Relaxed surfaces of Hf4ZrN4 (I4/m)

Miller indices refer to the conventional cell with roughly a = 7.2 Å, c = 4.5 Å. A slab's termination, or an adsorbate's site, needn't be the most stable one. Unless it was free, the lattice is the bulk crystal's, which may come from another functional.

A (310) slab (20 Hf, 20 N and 5 Zr atoms), relaxed in r2SCAN+rVV10:
45
Lattice="4.4901 0 0 2.2451 11.3658 0 0 0 24.223" pbc="T T F"
N 4.49 9.067 7.408
N 4.49 4.602 7.516
N 2.245 6.811 7.536
N 2.245 11.302 7.473
Zr 4.49 2.255 7.584
Hf 2.245 4.651 7.648
Hf 2.245 9.068 7.617
Hf 4.49 6.861 7.722
Hf 4.49 11.21 7.68
N 2.245 0.036 9.829
Hf 4.49 0.032 9.812
Hf 2.245 2.297 9.845
N 4.49 2.253 9.825
Hf 4.49 4.524 9.79
N 2.245 4.567 9.786
Hf 2.245 6.779 9.906
N 4.49 6.771 9.862
Zr 4.49 9.073 9.866
N 4.49 0.011 12.049
Hf 4.49 11.342 11.999
N 2.245 2.219 12.07
Hf 4.49 2.228 12.111
Zr 2.245 4.546 12.112
Hf 4.49 6.865 12.112
N 2.245 6.873 12.153
Hf 2.245 9.117 12.224
N 4.49 9.082 12.174
Hf 2.245 2.314 14.317
Zr 4.49 0.019 14.357
N 4.49 2.321 14.361
N 2.245 4.525 14.437
Hf 4.49 4.569 14.433
Hf 2.245 6.795 14.378
N 4.49 6.84 14.398
N 2.245 9.057 14.394
Hf 4.49 9.061 14.411
Hf 4.49 2.232 16.501
Hf 2.245 9.248 16.543
Hf 2.245 0.024 16.606
Hf 2.245 4.442 16.575
Zr 4.49 6.838 16.639
N 2.245 2.282 16.687
N 4.49 4.491 16.707
N 4.49 0.026 16.815
N 4.49 9.156 16.75

A (001) slab (20 Hf, 20 N and 5 Zr atoms), relaxed in r2SCAN+rVV10:
45
Lattice="7.1883 0 0 0 7.1883 0 0 0 23.9803" pbc="T T F"
N 4.974 0.743 7.409
N 0.743 2.214 7.409
N 6.446 4.974 7.409
N 2.214 6.446 7.409
Zr 0 0 7.554
Hf 2.792 1.344 7.591
Hf 5.844 2.792 7.591
Hf 1.344 4.396 7.591
Hf 4.396 5.844 7.591
N 2.888 1.401 9.744
N 5.787 2.888 9.744
N 1.401 4.301 9.744
N 4.301 5.787 9.744
Hf 5.015 0.736 9.756
Hf 0.736 2.173 9.756
Zr 3.594 3.594 9.755
Hf 6.452 5.015 9.756
Hf 2.173 6.452 9.756
Zr 0 0 11.99
N 4.976 0.737 11.99
Hf 2.816 1.371 11.99
N 0.737 2.212 11.99
Hf 5.817 2.816 11.99
Hf 1.371 4.372 11.99
N 6.451 4.976 11.99
Hf 4.372 5.817 11.99
N 2.212 6.451 11.99
Hf 5.015 0.736 14.224
N 2.888 1.401 14.237
Hf 0.736 2.173 14.224
N 5.787 2.888 14.237
Zr 3.594 3.594 14.225
N 1.401 4.301 14.237
Hf 6.452 5.015 14.224
N 4.301 5.787 14.237
Hf 2.173 6.452 14.224
Zr 0 0 16.426
Hf 2.792 1.344 16.389
Hf 5.844 2.792 16.389
Hf 1.344 4.396 16.389
Hf 4.396 5.844 16.389
N 4.974 0.743 16.571
N 0.743 2.214 16.571
N 6.446 4.974 16.571
N 2.214 6.446 16.571

A (101) slab (12 Hf, 12 N and 3 Zr atoms), relaxed in r2SCAN+rVV10:
27
Lattice="5.5567 0 0 0.9071 5.4821 0 0 0 25.6141" pbc="T T F"
Hf 5.582 2.995 7.645
N 4.67 4.842 7.959
Hf 2.839 1.298 8.258
N 1.792 3.426 8.614
Zr 0.033 0.081 8.939
N 4.612 2.13 9.345
Hf 3.552 4.071 9.664
N 1.923 0.689 10.133
Hf 0.929 2.595 10.536
Hf 3.728 1.348 11.281
N 2.762 3.284 11.645
Hf 1.923 5.336 12.056
N 5.594 1.87 12.458
Zr 4.65 3.943 12.807
N 2.798 0.535 13.156
Hf 1.82 2.551 13.558
N 0.98 4.603 13.969
Hf 4.664 1.057 14.333
Hf 2.813 5.292 15.078
N 0.912 1.716 15.481
Hf 5.747 3.816 15.95
N 3.78 0.275 16.269
Zr 2.803 2.324 16.675
N 1.951 4.461 17
Hf 5.553 1.107 17.356
N 4.629 3.045 17.655
Hf 3.717 4.892 17.969

A (110) slab (24 Hf, 24 N and 6 Zr atoms), relaxed in r2SCAN+rVV10:
54
Lattice="4.4901 0 0 0 10.1658 0 0 0 30.2488" pbc="T T F"
Zr 0 0.237 7.58
N 0 2.087 8.546
Hf 0 7.217 8.564
N 2.245 7.199 8.579
Hf 2.245 2.049 8.686
N 2.245 4.009 9.541
N 0 9.079 9.515
Hf 2.245 9.149 9.529
Hf 0 3.965 9.653
Hf 2.245 6.041 10.387
N 0 6.152 10.393
Hf 0 0.965 10.533
N 2.245 1.058 10.565
N 0 3.005 11.548
Hf 0 8.055 11.547
N 2.245 8.083 11.498
Hf 2.245 2.983 11.636
Zr 0 5.094 12.566
Zr 2.245 10.158 12.586
Hf 0 2.095 13.608
N 2.245 2.069 13.646
N 0 7.146 13.627
Hf 2.245 7.186 13.591
N 0 4.047 14.645
Hf 2.245 4.069 14.693
Hf 0 9.131 14.678
N 2.245 9.107 14.662
N 0 1.036 15.603
Hf 2.245 1.013 15.556
Hf 0 6.117 15.571
N 2.245 6.141 15.586
Hf 0 2.988 16.64
N 2.245 3.014 16.603
N 0 8.103 16.622
Hf 2.245 8.063 16.658
Zr 2.245 5.091 17.662
Zr 0 10.155 17.683
Hf 2.245 2.1 18.613
N 0 2.078 18.701
Hf 0 7.193 18.701
N 2.245 7.166 18.751
N 2.245 4.025 19.683
Hf 0 4.118 19.716
N 0 9.096 19.856
Hf 2.245 9.208 19.862
Hf 0 1.117 20.596
N 2.245 1.073 20.707
Hf 2.245 6.1 20.72
N 0 6.169 20.733
Hf 2.245 3.034 21.563
N 0 2.996 21.703
Hf 0 8.032 21.685
N 2.245 8.05 21.67
Zr 0 4.846 22.669

A (112) slab (40 Hf, 40 N and 10 Zr atoms), relaxed in r2SCAN+rVV10:
90
Lattice="5.5567 0 0 0 20.3317 0 0 0 25.2683" pbc="T T F"
Zr 0.29 20.176 7.532
N 1.19 18.32 7.929
Hf 0.998 2.977 8.05
Hf 1.077 13.114 8.042
N 1.107 8.009 8.088
N 1.931 1.022 8.272
Hf 1.885 6.132 8.44
N 2.055 11.267 8.421
Hf 1.924 16.354 8.425
N 2.733 3.995 8.689
Hf 2.613 9.159 8.737
N 2.742 14.215 8.706
Hf 2.85 19.324 8.807
Hf 3.693 2.061 9.095
N 3.661 7.128 9.087
N 3.705 17.25 9.124
Hf 3.734 12.325 9.215
Zr 4.647 15.237 9.423
Zr 4.594 5.033 9.459
Hf 5.505 8.029 9.842
Hf 0.011 18.263 9.883
N 0.066 3.004 9.967
N 0.124 13.193 9.963
N 0.956 6.125 10.347
N 1.009 16.3 10.342
Hf 1.003 0.978 10.387
Hf 1.02 11.201 10.405
N 1.819 9.131 10.701
Hf 1.827 4.054 10.795
Hf 1.839 14.235 10.786
N 1.871 19.271 10.79
N 2.786 2.049 11.179
Hf 2.807 7.174 11.231
N 2.8 12.237 11.208
Hf 2.825 17.365 11.218
Zr 3.773 10.157 11.61
Zr 3.748 20.321 11.604
Hf 4.67 2.969 11.98
N 4.724 8.087 11.987
Hf 4.71 13.165 12.013
N 4.709 18.262 12.017
N 0.063 1.025 12.429
N 0.101 11.216 12.44
Hf 0.116 16.291 12.434
Hf 0.099 6.115 12.461
N 0.921 4.033 12.828
Hf 0.923 9.134 12.807
N 0.958 14.224 12.84
Hf 0.905 19.289 12.835
Hf 1.868 2.084 13.256
N 1.854 7.162 13.282
Hf 1.908 12.28 13.288
N 1.869 17.318 13.251
Zr 2.805 5.092 13.659
Zr 2.83 15.26 13.664
Hf 3.771 8.074 14.037
N 3.778 3.012 14.06
N 3.792 13.2 14.089
Hf 3.753 18.216 14.05
Hf 4.739 1.013 14.482
Hf 4.751 11.195 14.474
N 4.707 16.309 14.478
N 4.759 6.118 14.568
Hf 0.002 4.047 14.864
N 0.065 9.124 14.921
Hf 0.019 14.271 14.881
N 0.012 19.28 14.926
N 0.897 2.056 15.306
N 0.955 12.244 15.301
Hf 1.073 7.22 15.426
Hf 1.01 17.318 15.386
Zr 1.931 0.012 15.845
Zr 1.984 10.215 15.809
Hf 2.844 2.924 16.053
N 2.873 18.33 16.144
N 2.917 8.121 16.182
Hf 2.885 13.188 16.173
Hf 3.965 6.09 16.531
Hf 3.728 16.256 16.462
N 3.836 1.034 16.562
N 3.845 11.254 16.579
N 4.523 3.982 16.847
Hf 4.693 9.117 16.828
Hf 4.654 19.226 16.843
N 4.647 14.226 16.997
Hf 5.501 2.135 17.227
N 5.471 7.24 17.18
Hf 0.024 12.271 17.219
N 5.388 17.26 17.339
Zr 0.731 15.404 17.736

A (100) slab (12 Hf, 12 N and 3 Zr atoms), relaxed in r2SCAN+rVV10 with the first 9 atoms held:
27
Lattice="4.4901 0 0 0 7.1883 0 0 0 25.0579" pbc="T T F"
Zr 2.245 3.594 11.094
N 2.245 1.39 11.819
Hf 0 1.384 11.859
Hf 2.245 6.423 12.479
N 0 6.464 12.484
N 2.245 4.319 13.299
Hf 0 4.359 13.304
Hf 2.245 2.21 13.923
N 0 2.205 13.964
Zr 0 7.004 7.558
N 0 4.977 8.17
Hf 2.245 4.979 8.415
Hf 0 2.888 8.865
N 2.245 2.876 8.858
Hf 2.245 0.81 9.621
N 0 0.716 9.65
Hf 0 5.802 10.358
N 2.245 5.796 10.4
Zr 0 7.182 14.672
N 0 4.95 15.494
Hf 2.245 4.952 15.545
Hf 0 2.77 16.015
N 2.245 2.869 16.097
Hf 2.245 0.792 16.809
N 0 0.832 17.005
Hf 0 6.003 17.394
N 2.245 5.946 17.518

A (110) slab (12 Hf, 12 N and 3 Zr atoms), relaxed in r2SCAN+rVV10 with the first 9 atoms held:
27
Lattice="4.4901 0 0 2.2451 5.0829 0 0 0 29.2272" pbc="T T F"
Zr 2.245 0 12.583
N 2.245 2.071 13.629
Hf 4.49 2.104 13.604
N 4.49 4.036 14.654
Hf 2.245 4.061 14.687
Hf 2.245 1.022 15.562
N 4.49 1.047 15.595
N 2.245 3.012 16.619
Hf 4.49 2.979 16.644
Zr 4.49 0.17 7.594
Hf 2.245 2.008 8.647
N 4.49 2.018 8.567
N 2.245 4.032 9.505
Hf 4.49 3.994 9.551
Hf 4.49 0.971 10.539
N 2.245 1.057 10.534
N 4.49 3.004 11.54
Hf 2.245 3.015 11.577
Zr 2.245 5.074 17.693
Hf 2.245 2.144 18.652
N 4.49 2.081 18.735
N 2.245 4.016 19.823
Hf 4.49 4.11 19.841
Hf 4.49 1.066 20.597
N 2.245 1.098 20.702
Hf 2.245 2.927 21.632
N 4.49 2.918 21.703

A (121) slab (16 Hf, 16 N and 4 Zr atoms), relaxed in r2SCAN+rVV10 with the first 13 atoms held:
36
Lattice="5.5567 0 0 2.7213 7.9871 0 0 0 25.4335" pbc="T T F"
N 2.771 1.524 11.442
N 5.523 6.357 11.388
N 8.228 7.981 11.399
N 5.476 3.148 11.454
Hf 0.88 1.591 12.675
Hf 6.354 4.758 12.75
Zr 3.628 6.337 12.728
Hf 6.46 7.915 12.706
Hf 3.656 3.095 12.781
N 4.616 1.538 14.002
N 1.764 3.162 14.013
N 4.586 4.692 14.056
N 7.29 6.316 14.068
Hf 5.613 6.317 7.632
Zr 2.658 7.801 7.562
Hf 2.785 4.771 7.716
N 6.474 4.781 8.794
N 3.693 6.325 8.845
N 3.598 3.229 8.892
N 6.448 7.895 8.869
Hf 4.489 1.607 10.061
Zr 1.774 3.14 10.089
Hf 4.69 4.725 10.066
Hf 4.572 7.894 10.122
Hf 7.398 6.379 10.158
Zr 2.754 1.519 15.347
Hf 2.717 4.801 15.282
Hf 5.393 6.286 15.324
Hf 5.634 3.116 15.443
Hf 8.049 7.982 15.357
N 0.933 1.457 16.582
N 6.479 4.783 16.551
N 3.499 6.372 16.645
N 6.307 7.823 16.722
Hf 7.237 6.246 17.744
Hf 4.422 7.937 17.692

A (112) slab (20 Hf, 20 N and 5 Zr atoms), relaxed in r2SCAN+rVV10 with the first 16 atoms held:
45
Lattice="5.5567 0 0 0 10.1658 0 0 0 24.8556" pbc="T T F"
Hf 1.818 4.061 10.757
N 1.848 9.119 10.77
N 2.785 2.071 11.185
Hf 2.808 7.187 11.195
Zr 3.742 0 11.607
Hf 4.677 2.979 12.02
N 4.7 8.095 12.03
N 0.081 1.047 12.444
Hf 0.11 6.104 12.457
N 0.941 4.036 12.824
Hf 0.911 9.144 12.811
Hf 1.901 2.104 13.248
N 1.878 7.154 13.238
Zr 2.835 5.083 13.661
N 3.793 3.012 14.084
Hf 3.77 8.062 14.074
Zr 0.266 10.031 7.541
N 1.163 8.167 7.931
Hf 0.995 2.994 8.036
N 1.916 1.042 8.275
Hf 1.881 6.2 8.415
N 2.717 4.031 8.68
Hf 2.829 9.172 8.802
Hf 3.692 2.086 9.101
N 3.681 7.086 9.113
Zr 4.606 5.076 9.434
Hf 5.546 8.104 9.881
N 0.056 3.032 9.965
N 0.977 6.131 10.343
Hf 0.996 1 10.39
Hf 4.754 1.011 14.485
N 4.776 6.117 14.571
Hf 0.023 4.053 14.874
N 0.056 9.112 14.93
N 0.922 2.063 15.307
Hf 1.072 7.214 15.422
Zr 1.967 0.03 15.821
Hf 2.864 2.936 16.064
N 2.918 8.111 16.207
Hf 3.976 6.082 16.541
N 3.851 1.065 16.571
Hf 4.682 9.107 16.848
N 4.542 3.987 16.864
Hf 5.526 2.146 17.232
N 5.483 7.235 17.186

A (321) slab (24 Hf, 24 N and 6 Zr atoms), relaxed in r2SCAN+rVV10:
54
Lattice="5.5567 0 0 1.0212 11.4575 0 0 0 25.4404" pbc="T T F"
Hf 0.865 1.684 7.647
N 4.431 8.975 7.847
Hf 1.844 4.724 7.93
N 4.69 0.669 8.092
Zr 2.879 7.719 8.199
N 5.628 3.534 8.355
Hf 4.078 10.863 8.494
N 0.946 6.505 8.721
Hf 3.713 2.422 8.833
Hf 4.696 5.323 9.27
N 1.893 1.206 9.427
Hf 5.574 8.336 9.523
N 2.763 4.226 9.775
Zr 1.086 11.439 9.994
N 3.795 7.229 10.134
Hf 1.035 3.048 10.426
N 4.695 10.234 10.505
Hf 1.917 6.066 10.702
Hf 2.841 9.041 11.126
N 5.636 4.891 11.255
Hf 2.722 0.628 11.433
N 0.961 7.898 11.575
Zr 3.737 3.692 11.81
N 1.985 10.913 12.026
Hf 4.762 6.737 12.147
N 1.842 2.46 12.409
Hf 5.649 9.771 12.437
Hf 5.579 1.272 13.004
N 3.829 8.583 13.031
Hf 0.909 4.306 13.293
N 3.686 0.13 13.415
Zr 1.933 7.351 13.63
N 4.709 3.145 13.865
Hf 2.949 10.415 14.007
N 5.592 6.152 14.186
Hf 2.829 2.002 14.314
Hf 3.754 4.978 14.739
N 0.976 0.809 14.935
Hf 4.636 7.995 15.014
N 1.876 3.814 15.306
Zr 5.606 11.062 15.447
N 2.908 6.817 15.665
Hf 5.653 2.707 15.917
N 3.777 9.837 16.013
Hf 0.974 5.72 16.171
Hf 1.958 8.621 16.607
N 4.724 4.538 16.72
Hf 1.592 0.18 16.947
N 5.599 7.509 17.085
Zr 2.791 3.324 17.242
N 0.981 10.375 17.349
Hf 3.827 6.319 17.51
N 1.239 2.068 17.593
Hf 4.806 9.359 17.794
